Relaxed structures from a DFT study of these cases:
- Sb in place of one Si atom in the top plane of the Si-terminated PtSi(011) surface; axes b < a < c
- Sb in place of one Si atom 1.9 Å below the Si-terminated PtSi(011) surface; axes b < a < c
- Sb in place of one Si atom 3.1 Å below the Si-terminated PtSi(011) surface; axes b < a < c
- Sb in place of one Si atom 5.1 Å below the Si-terminated PtSi(011) surface; axes b < a < c

They can include metastable forms, forms that only their symmetry keeps from distorting, and reference structures, such as a clean host or a free molecule. Many lattices were held, and may come from another functional. Learned potentials proposed many of the starting structures, and made any amorphous part.

A slab (32 Pt, 1 Sb and 31 Si atoms), relaxed in rev-vdW-DF2 with the first 20 atoms held:
64
Lattice="8.9815 0 0 -1.863 8.7861 0 0 0 24.9" pbc="T T F"
Si 0.197 2.176 5.5
Si 5.962 3.749 5.5
Si 3.756 6.569 5.5
Si 0.54 8.143 5.5
Pt 2.426 1.629 6.359
Pt 6.959 1.682 6.359
Pt 5.985 6.022 6.359
Pt 1.537 6.075 6.359
Pt -0.69 4.241 6.709
Pt 3.758 4.189 6.709
Pt -1.664 8.582 6.709
Pt 2.869 8.634 6.709
Si 4.755 2.121 7.567
Si 1.539 3.695 7.567
Si -0.667 6.514 7.567
Si 5.098 8.088 7.567
Si 1.659 0.991 8.597
Si 7.425 2.565 8.597
Si 5.218 5.384 8.597
Si 2.002 6.958 8.597
Pt 3.857 0.464 9.511
Pt 8.399 0.515 9.507
Pt 2.975 4.911 9.516
Pt 7.424 4.865 9.501
Pt 5.197 3.043 9.795
Pt 0.726 3.078 9.798
Pt -0.235 7.434 9.822
Pt 4.282 7.468 9.794
Si 6.171 0.955 10.628
Si 2.972 2.557 10.626
Si 0.749 5.35 10.646
Si 6.526 6.95 10.641
Si -0.137 1.415 11.733
Si 6.623 4.237 11.724
Si 3.418 5.827 11.732
Si 1.192 8.624 11.732
Pt -0.138 3.703 12.604
Pt 4.394 3.753 12.597
Pt 3.422 8.104 12.604
Pt -1.021 8.156 12.671
Pt 2.159 1.918 12.808
Pt 6.631 1.878 12.815
Pt 1.212 6.277 12.847
Pt 5.715 6.299 12.836
Si 4.404 1.455 13.713
Si 2.127 4.167 13.725
Si -1.015 5.836 13.738
Si 5.677 8.558 13.748
Si 7.993 3.161 14.9
Si 4.78 4.747 14.886
Si 2.583 7.552 14.908
Si 1.199 0.331 14.97
Pt 5.698 2.618 15.585
Pt 1.29 2.677 15.62
Pt 0.326 6.993 15.591
Pt 4.829 7.076 15.651
Pt 3.472 0.86 15.808
Pt 7.925 0.89 15.805
Pt 2.547 5.222 15.809
Pt 7.032 5.215 15.822
Si 0.297 4.735 16.748
Si 5.714 0.332 16.764
Si 3.527 3.15 16.774
Sb 7.11 7.531 17.245

A slab (32 Pt, 1 Sb and 31 Si atoms), relaxed in rev-vdW-DF2 with the first 20 atoms held:
64
Lattice="8.9815 0 0 -1.863 8.7861 0 0 0 24.9" pbc="T T F"
Si 0.197 2.176 5.5
Si 5.962 3.749 5.5
Si 3.756 6.569 5.5
Si 0.54 8.143 5.5
Pt 2.426 1.629 6.359
Pt 6.959 1.682 6.359
Pt 5.985 6.022 6.359
Pt 1.537 6.075 6.359
Pt -0.69 4.241 6.709
Pt 3.758 4.189 6.709
Pt -1.664 8.582 6.709
Pt 2.869 8.634 6.709
Si 4.755 2.121 7.567
Si 1.539 3.695 7.567
Si -0.667 6.514 7.567
Si 5.098 8.088 7.567
Si 1.659 0.991 8.597
Si 7.425 2.565 8.597
Si 5.218 5.384 8.597
Si 2.002 6.958 8.597
Pt 3.873 0.464 9.513
Pt 8.383 0.517 9.482
Pt 2.978 4.914 9.514
Pt 7.416 4.854 9.545
Pt 5.196 3.046 9.798
Pt 0.718 3.076 9.811
Pt -0.236 7.436 9.762
Pt 4.289 7.471 9.83
Si 6.168 0.958 10.643
Si 2.979 2.567 10.607
Si 0.742 5.354 10.628
Si 6.521 6.931 10.661
Si -0.146 1.438 11.718
Si 3.416 5.828 11.745
Si 1.192 8.628 11.729
Si 6.638 4.229 11.767
Pt -1.08 8.092 12.455
Pt 4.406 3.778 12.641
Pt -0.128 3.692 12.68
Pt 3.386 8.081 12.69
Pt 2.184 1.947 12.782
Pt 6.624 1.875 12.823
Pt 1.184 6.263 12.813
Pt 5.717 6.281 12.899
Si 4.413 1.481 13.78
Si 2.122 4.183 13.788
Si -0.991 5.851 13.785
Si 5.614 8.556 13.774
Sb 1.277 0.352 14.921
Si 4.817 4.751 14.922
Si 8.043 3.155 14.988
Si 2.584 7.564 14.998
Pt 5.759 2.673 15.65
Pt 0.383 6.872 15.74
Pt 4.861 7.064 15.707
Pt 1.338 2.811 15.824
Pt 7.862 0.856 15.892
Pt 2.624 5.244 15.873
Pt 7.055 5.251 15.887
Pt 3.63 0.926 15.975
Si 5.76 0.304 16.934
Si 3.652 3.242 16.897
Si 0.31 4.738 16.916
Si 6.995 7.481 16.949

A slab (32 Pt, 1 Sb and 31 Si atoms), relaxed in rev-vdW-DF2 with the first 20 atoms held:
64
Lattice="8.9815 0 0 -1.863 8.7861 0 0 0 24.9" pbc="T T F"
Si 0.197 2.176 5.5
Si 5.962 3.749 5.5
Si 3.756 6.569 5.5
Si 0.54 8.143 5.5
Pt 2.426 1.629 6.359
Pt 6.959 1.682 6.359
Pt 5.985 6.022 6.359
Pt 1.537 6.075 6.359
Pt -0.69 4.241 6.709
Pt 3.758 4.189 6.709
Pt -1.664 8.582 6.709
Pt 2.869 8.634 6.709
Si 4.755 2.121 7.567
Si 1.539 3.695 7.567
Si -0.667 6.514 7.567
Si 5.098 8.088 7.567
Si 1.659 0.991 8.597
Si 7.425 2.565 8.597
Si 5.218 5.384 8.597
Si 2.002 6.958 8.597
Pt 8.394 0.518 9.508
Pt 2.97 4.906 9.498
Pt 7.419 4.862 9.532
Pt 3.851 0.463 9.553
Pt -0.22 7.442 9.75
Pt 5.18 3.038 9.779
Pt 0.727 3.069 9.815
Pt 4.283 7.457 9.805
Si 6.159 0.952 10.606
Si 0.746 5.355 10.612
Si 6.547 6.975 10.647
Si 2.963 2.557 10.668
Si 6.608 4.234 11.739
Si 3.398 5.834 11.731
Si -0.157 1.395 11.767
Si 1.164 8.644 11.784
Pt -0.168 3.677 12.649
Pt 4.358 3.758 12.584
Pt -1.071 8.086 12.561
Pt 3.407 8.115 12.628
Pt 2.104 1.905 12.826
Pt 6.562 1.879 12.766
Pt 1.189 6.27 12.783
Pt 5.685 6.308 12.834
Si 4.325 1.451 13.743
Si 2.108 4.166 13.728
Si -1.028 5.839 13.693
Si 5.74 8.61 13.706
Si 4.779 4.809 14.842
Si 8.009 3.172 14.931
Si 2.547 7.642 14.926
Pt 5.682 2.689 15.518
Pt 0.284 6.993 15.461
Pt 4.811 7.116 15.644
Pt 1.274 2.744 15.696
Pt 7.883 0.909 15.788
Pt 7.024 5.248 15.816
Pt 2.58 5.299 15.774
Pt 3.483 0.908 15.93
Si 7.108 7.609 16.374
Si 5.716 0.41 16.729
Si 0.335 4.821 16.682
Si 3.603 3.279 16.794
Sb 1.334 0.706 17.573

A slab (32 Pt, 1 Sb and 31 Si atoms), relaxed in rev-vdW-DF2 with the first 20 atoms held:
64
Lattice="8.9815 0 0 -1.863 8.7861 0 0 0 24.9" pbc="T T F"
Si 0.197 2.176 5.5
Si 5.962 3.749 5.5
Si 3.756 6.569 5.5
Si 0.54 8.143 5.5
Pt 2.426 1.629 6.359
Pt 6.959 1.682 6.359
Pt 5.985 6.022 6.359
Pt 1.537 6.075 6.359
Pt -0.69 4.241 6.709
Pt 3.758 4.189 6.709
Pt -1.664 8.582 6.709
Pt 2.869 8.634 6.709
Si 4.755 2.121 7.567
Si 1.539 3.695 7.567
Si -0.667 6.514 7.567
Si 5.098 8.088 7.567
Si 1.659 0.991 8.597
Si 7.425 2.565 8.597
Si 5.218 5.384 8.597
Si 2.002 6.958 8.597
Pt 3.869 0.463 9.52
Pt 8.402 0.506 9.491
Pt 2.962 4.913 9.509
Pt 7.417 4.859 9.503
Pt 5.183 3.048 9.801
Pt 0.722 3.076 9.794
Pt -0.23 7.431 9.82
Pt 4.289 7.463 9.81
Si 6.157 0.944 10.634
Si 2.974 2.558 10.637
Si 0.735 5.344 10.659
Si 6.532 6.948 10.655
Si -0.12 1.407 11.7
Si 6.637 4.264 11.725
Si 3.405 5.813 11.727
Si 1.18 8.577 11.726
Pt -0.138 3.757 12.635
Pt 4.416 3.836 12.624
Pt 3.423 8.008 12.654
Pt -1.025 8.123 12.667
Pt 2.038 1.914 12.762
Pt 6.759 1.908 12.766
Pt 1.206 6.24 12.868
Pt 5.749 6.32 12.856
Si 2.114 4.13 13.769
Si -1.022 5.824 13.783
Si 5.669 8.56 13.763
Sb 4.409 1.469 13.902
Si 1.196 0.289 14.988
Si 7.916 3.057 14.953
Si 4.759 4.646 15.001
Si 2.518 7.447 15.031
Pt 1.236 2.599 15.662
Pt 0.247 6.929 15.692
Pt 4.805 7 15.673
Pt 7.896 0.771 15.888
Pt 2.488 5.136 15.889
Pt 7.006 5.184 15.869
Pt 5.709 2.577 15.995
Pt 3.386 0.749 16.176
Si 0.244 4.621 16.822
Si 7.028 7.48 16.829
Si 5.692 0.207 16.926
Si 3.419 3.096 16.944

A slab (32 Pt, 1 Sb and 31 Si atoms), relaxed in rev-vdW-DF2 with the first 20 atoms held:
64
Lattice="8.9815 0 0 -1.863 8.7861 0 0 0 24.9" pbc="T T F"
Si 0.197 2.176 5.5
Si 5.962 3.749 5.5
Si 3.756 6.569 5.5
Si 0.54 8.143 5.5
Pt 2.426 1.629 6.359
Pt 6.959 1.682 6.359
Pt 5.985 6.022 6.359
Pt 1.537 6.075 6.359
Pt -0.69 4.241 6.709
Pt 3.758 4.189 6.709
Pt -1.664 8.582 6.709
Pt 2.869 8.634 6.709
Si 4.755 2.121 7.567
Si 1.539 3.695 7.567
Si -0.667 6.514 7.567
Si 5.098 8.088 7.567
Si 1.659 0.991 8.597
Si 7.425 2.565 8.597
Si 5.218 5.384 8.597
Si 2.002 6.958 8.597
Pt 3.912 0.544 9.361
Pt 7.406 4.836 9.54
Pt 8.412 0.516 9.556
Pt 2.984 4.942 9.56
Pt 0.73 3.077 9.804
Pt 5.212 3.059 9.85
Pt -0.272 7.387 9.758
Pt 4.3 7.499 9.813
Si 6.193 0.966 10.673
Si 2.977 2.627 10.655
Si 0.728 5.33 10.702
Si 6.511 6.934 10.676
Sb 1.21 8.562 11.734
Si -0.14 1.391 11.804
Si 6.624 4.208 11.769
Si 3.437 5.812 11.797
Pt -0.166 3.668 12.666
Pt 4.409 3.758 12.712
Pt 3.546 8.037 12.786
Pt 6.624 1.866 12.89
Pt 2.14 1.98 12.87
Pt 5.746 6.248 12.875
Pt -1.138 8.135 12.873
Pt 1.213 6.152 12.972
Si -1.027 5.775 13.835
Si 4.428 1.491 13.853
Si 2.144 4.13 13.86
Si 5.662 8.55 13.887
Si 7.991 3.098 15
Si 4.784 4.695 15.014
Si 2.569 7.498 15.039
Si 1.219 0.316 15.089
Pt 1.289 2.645 15.74
Pt 5.723 2.571 15.741
Pt 0.292 6.946 15.724
Pt 4.858 7.023 15.743
Pt 3.478 0.823 15.917
Pt 2.532 5.193 15.938
Pt 7.036 5.197 15.931
Pt 7.944 0.811 15.975
Si 5.71 0.293 16.914
Si 3.527 3.117 16.903
Si 0.29 4.679 16.895
Si 7.074 7.49 16.902
